Relaxed structures: Fm-3m Al(111) on I4/mcm Ba3SiO5(001)

15 cells of Al(111) on 2 of Ba3SiO5(001), with [31-4] along [110]; the film is strained by +3.1% and −0.8% in the plane and −0.7% along its normal. The learned potential PET-MAD placed the film on the substrate, for up to three pairs of terminations. DFT then relaxed up to 6 Å on each side of the interface, with the rest of the substrate held and the rest of the film rigid, and the same atoms of each slab alone.

The interface (Al90Ba48O80Si16), relaxed in r2SCAN+rVV10:
234
Lattice="7.2517 7.2517 0 -7.2517 7.2517 0 0 0 50.4" pbc="T T F"
O -0.014 7.24 6.835
O 7.238 7.24 6.835
Ba -1.165 1.927 6.898
Ba 1.157 5.317 6.894
Ba -1.165 9.179 6.898
Ba 1.157 12.569 6.894
O 0.989 2.771 8.51
O -0.985 4.454 8.494
O 0.989 10.022 8.51
O -0.985 11.706 8.494
O -4.509 6.19 8.588
O 2.743 6.19 8.588
O -2.739 8.317 8.602
O 4.512 8.317 8.602
Si 0.001 3.621 9.496
Si -3.626 7.249 9.473
Si 3.626 7.249 9.473
Si 0.001 10.873 9.496
Ba 0.002 0.002 9.619
Ba -3.626 3.628 9.567
Ba 3.626 3.628 9.567
Ba 0.002 7.253 9.619
O -0.877 2.658 10.506
O 0.877 4.599 10.494
O -2.651 6.378 10.5
O 4.601 6.378 10.5
O -4.601 8.111 10.506
O 2.65 8.111 10.506
O -0.877 9.91 10.506
O 0.876 11.85 10.494
O 0 0 12.308
Ba 1.318 2.308 12.308
O -3.626 3.626 12.308
O 3.626 3.626 12.308
Ba -1.318 4.944 12.308
Ba -4.944 5.934 12.308
Ba 2.308 5.934 12.308
O 0 7.252 12.308
Ba -2.308 8.57 12.308
Ba 4.944 8.57 12.308
Ba 1.318 9.559 12.308
Ba -1.318 12.196 12.308
O -0.929 2.697 14.134
O 0.929 4.555 14.134
O -2.697 6.323 14.134
O 4.555 6.323 14.134
O -4.555 8.181 14.134
O 2.697 8.181 14.134
O -0.929 9.949 14.134
O 0.929 11.806 14.134
Ba 0 0 15.118
Ba -3.626 3.626 15.118
Si 0 3.626 15.118
Ba 3.626 3.626 15.118
Si -3.626 7.252 15.118
Ba 0 7.252 15.118
Si 3.626 7.252 15.118
Si 0 10.878 15.118
O 0.929 2.697 16.102
O -0.929 4.555 16.102
O -4.555 6.323 16.102
O 2.697 6.323 16.102
O -2.697 8.181 16.102
O 4.555 8.181 16.102
O 0.929 9.949 16.102
O -0.929 11.806 16.102
O 0 0 17.928
Ba -1.318 2.308 17.928
O -3.626 3.626 17.928
O 3.626 3.626 17.928
Ba 1.318 4.944 17.928
Ba -2.308 5.934 17.928
Ba 4.944 5.933 17.928
O 0 7.252 17.928
Ba -4.944 8.57 17.928
Ba 2.308 8.57 17.928
Ba -1.318 9.559 17.928
Ba 1.318 12.196 17.928
O 0.929 2.697 19.755
O -0.929 4.555 19.755
O -4.555 6.323 19.755
O 2.697 6.323 19.755
O -2.697 8.181 19.755
O 4.555 8.181 19.755
O 0.929 9.949 19.755
O -0.929 11.806 19.755
Ba 0 0 20.739
Ba -3.626 3.626 20.739
Si 0 3.626 20.739
Ba 3.626 3.626 20.739
Si -3.626 7.252 20.739
Ba 0 7.252 20.739
Si 3.626 7.252 20.739
Si 0 10.878 20.739
O -0.929 2.697 21.723
O 0.929 4.555 21.723
O -2.697 6.323 21.723
O 4.555 6.323 21.723
O -4.555 8.181 21.723
O 2.697 8.181 21.723
O -0.929 9.949 21.723
O 0.929 11.806 21.723
Ba -1.286 4.926 23.532
Ba -4.931 5.944 23.539
Ba 4.927 8.569 23.546
Ba 1.296 9.587 23.533
Ba 1.313 2.323 23.603
O -3.624 3.627 23.56
Ba 2.321 5.94 23.564
O 0.004 7.255 23.6
Ba -2.306 8.558 23.558
Ba -1.312 12.186 23.605
O -0.006 0.006 23.688
O -3.617 10.871 23.665
O -0.954 2.753 25.31
O -2.728 6.296 25.252
O 2.695 8.179 25.26
O 0.969 11.787 25.321
O 0.941 4.549 25.371
O -0.909 9.975 25.364
O 4.511 6.33 25.509
O -4.509 8.181 25.489
Ba -3.61 3.648 26.18
Ba 0.034 7.268 26.225
Ba 7.228 7.259 26.274
Ba -3.604 10.834 26.306
Si -0.026 3.637 26.37
Si -3.548 7.177 26.371
Si 3.556 7.346 26.388
Si 0.045 10.891 26.373
O 0.906 2.601 27.214
O -0.999 4.632 27.233
O 1.025 9.903 27.235
O -0.899 11.913 27.219
O -2.518 8.005 27.339
O 4.424 8.357 27.339
O -4.394 6.215 27.392
O 2.563 6.548 27.42
Ba 4.866 5.66 28.962
Ba -2.197 5.9 28.996
Ba -4.957 8.747 28.966
Ba 2.315 8.78 29.026
O -3.551 10.751 29.536
O 2.961 10.565 31.201
Al -3.447 10.684 31.296
Al 6.232 7.791 32.026
Al -0.996 3.43 32.117
Al -3.474 4.812 32.117
Al 1.421 4.869 32.119
Al -5.898 6.319 32.081
Al -3.435 7.752 32.14
Al -1.056 9.223 32.06
Al 1.316 10.662 32.115
Al 1.438 2.017 32.236
Al -1.024 6.297 32.226
Al 3.778 6.341 32.203
Al 1.319 7.735 32.227
Al 3.84 9.19 32.172
Al -1.07 12.085 32.168
Al -0.253 1.966 34.44
Al -2.667 3.423 34.446
Al -5.078 7.75 34.442
Al -2.696 9.25 34.425
Al 2.168 12.107 34.421
Al -0.242 13.58 34.417
Al 2.201 3.44 34.469
Al 4.57 4.844 34.462
Al -0.247 4.853 34.457
Al -2.677 6.318 34.462
Al 2.156 6.313 34.462
Al -0.268 7.792 34.461
Al 4.601 7.767 34.457
Al 2.174 9.23 34.452
Al -0.275 10.659 34.456
Al -1.888 1.97 36.715
Al 0.53 3.42 36.715
Al -1.888 4.87 36.715
Al 2.947 4.87 36.715
Al -4.305 6.321 36.715
Al 0.53 6.321 36.715
Al 5.364 6.321 36.715
Al -6.722 7.771 36.715
Al -1.888 7.771 36.715
Al 2.947 7.771 36.715
Al -4.305 9.222 36.715
Al 0.53 9.222 36.715
Al -1.888 10.672 36.715
Al 2.947 10.672 36.715
Al 0.53 12.122 36.715
Al 1.335 1.97 38.996
Al -1.082 3.42 38.996
Al -3.499 4.87 38.996
Al 1.335 4.87 38.996
Al -5.916 6.321 38.996
Al -1.082 6.321 38.996
Al 3.753 6.321 38.996
Al -3.499 7.771 38.996
Al 1.335 7.771 38.996
Al 6.17 7.771 38.996
Al -1.082 9.222 38.996
Al 3.753 9.222 38.996
Al -3.499 10.672 38.996
Al 1.335 10.672 38.996
Al -1.082 12.122 38.996
Al -0.299 1.969 41.271
Al -2.716 3.42 41.271
Al 2.119 3.42 41.271
Al -0.299 4.87 41.271
Al 4.536 4.87 41.271
Al -2.716 6.32 41.271
Al 2.119 6.32 41.271
Al -5.133 7.771 41.271
Al -0.299 7.771 41.271
Al 4.536 7.771 41.271
Al -2.716 9.221 41.271
Al 2.119 9.221 41.271
Al -0.299 10.671 41.271
Al 2.119 12.122 41.271
Al -0.299 13.572 41.271
Al 0.492 0.525 43.574
Al -1.926 1.975 43.574
Al 0.492 3.426 43.574
Al -1.926 4.876 43.574
Al 2.909 4.876 43.574
Al -4.343 6.326 43.574
Al 0.492 6.326 43.574
Al 5.326 6.326 43.574
Al -1.926 7.777 43.574
Al 2.909 7.777 43.574
Al -4.343 9.227 43.574
Al 0.492 9.227 43.574
Al -1.926 10.677 43.574
Al 2.909 10.677 43.574
Al 0.492 12.128 43.574

The strained slab of Fm-3m Al(111) alone (Al90), relaxed in r2SCAN+rVV10:
90
Lattice="7.2517 7.2517 0 -7.2517 7.2517 0 0 0 25.6" pbc="T T F"
Al 1.397 1.982 7.052
Al -1.02 3.432 7.052
Al -3.438 4.883 7.052
Al 1.397 4.883 7.052
Al -5.855 6.333 7.052
Al -1.02 6.333 7.052
Al 3.814 6.333 7.052
Al -3.438 7.783 7.052
Al 1.397 7.783 7.052
Al 6.231 7.783 7.052
Al -1.02 9.234 7.052
Al 3.814 9.234 7.052
Al -3.438 10.684 7.052
Al 1.397 10.684 7.052
Al -1.02 12.134 7.052
Al -0.234 1.982 9.391
Al -2.651 3.432 9.391
Al 2.183 3.432 9.391
Al -0.234 4.883 9.391
Al 4.601 4.883 9.391
Al -2.651 6.333 9.391
Al 2.183 6.333 9.391
Al -5.068 7.783 9.391
Al -0.234 7.783 9.391
Al 4.601 7.783 9.391
Al -2.651 9.234 9.391
Al 2.183 9.234 9.391
Al -0.234 10.684 9.391
Al 2.183 12.134 9.391
Al -0.234 13.585 9.391
Al -1.869 1.985 11.66
Al 0.548 3.435 11.66
Al -1.869 4.885 11.66
Al 2.965 4.885 11.66
Al -4.287 6.336 11.66
Al 0.548 6.336 11.66
Al 5.382 6.336 11.66
Al -6.704 7.786 11.66
Al -1.869 7.786 11.66
Al 2.965 7.786 11.66
Al -4.287 9.236 11.66
Al 0.548 9.236 11.66
Al -1.869 10.687 11.66
Al 2.965 10.687 11.66
Al 0.548 12.137 11.66
Al 1.353 1.985 13.94
Al -1.064 3.435 13.94
Al -3.481 4.885 13.94
Al 1.353 4.885 13.94
Al -5.898 6.336 13.94
Al -1.064 6.336 13.94
Al 3.771 6.336 13.94
Al -3.481 7.786 13.94
Al 1.353 7.786 13.94
Al 6.188 7.786 13.94
Al -1.064 9.236 13.94
Al 3.771 9.236 13.94
Al -3.481 10.687 13.94
Al 1.354 10.687 13.94
Al -1.064 12.137 13.94
Al -0.28 1.984 16.215
Al -2.698 3.434 16.215
Al 2.137 3.434 16.215
Al -0.28 4.885 16.215
Al 4.554 4.885 16.215
Al -2.698 6.335 16.215
Al 2.137 6.335 16.215
Al -5.115 7.786 16.215
Al -0.281 7.786 16.215
Al 4.554 7.786 16.215
Al -2.698 9.236 16.215
Al 2.137 9.236 16.215
Al -0.28 10.686 16.215
Al 2.137 12.137 16.215
Al -0.28 13.587 16.215
Al 0.51 0.54 18.518
Al -1.907 1.99 18.518
Al 0.51 3.441 18.518
Al -1.907 4.891 18.518
Al 2.927 4.891 18.518
Al -4.325 6.341 18.518
Al 0.51 6.341 18.518
Al 5.344 6.341 18.518
Al -1.907 7.792 18.518
Al 2.927 7.791 18.518
Al -4.325 9.242 18.518
Al 0.51 9.242 18.518
Al -1.907 10.692 18.518
Al 2.927 10.692 18.518
Al 0.51 12.143 18.518
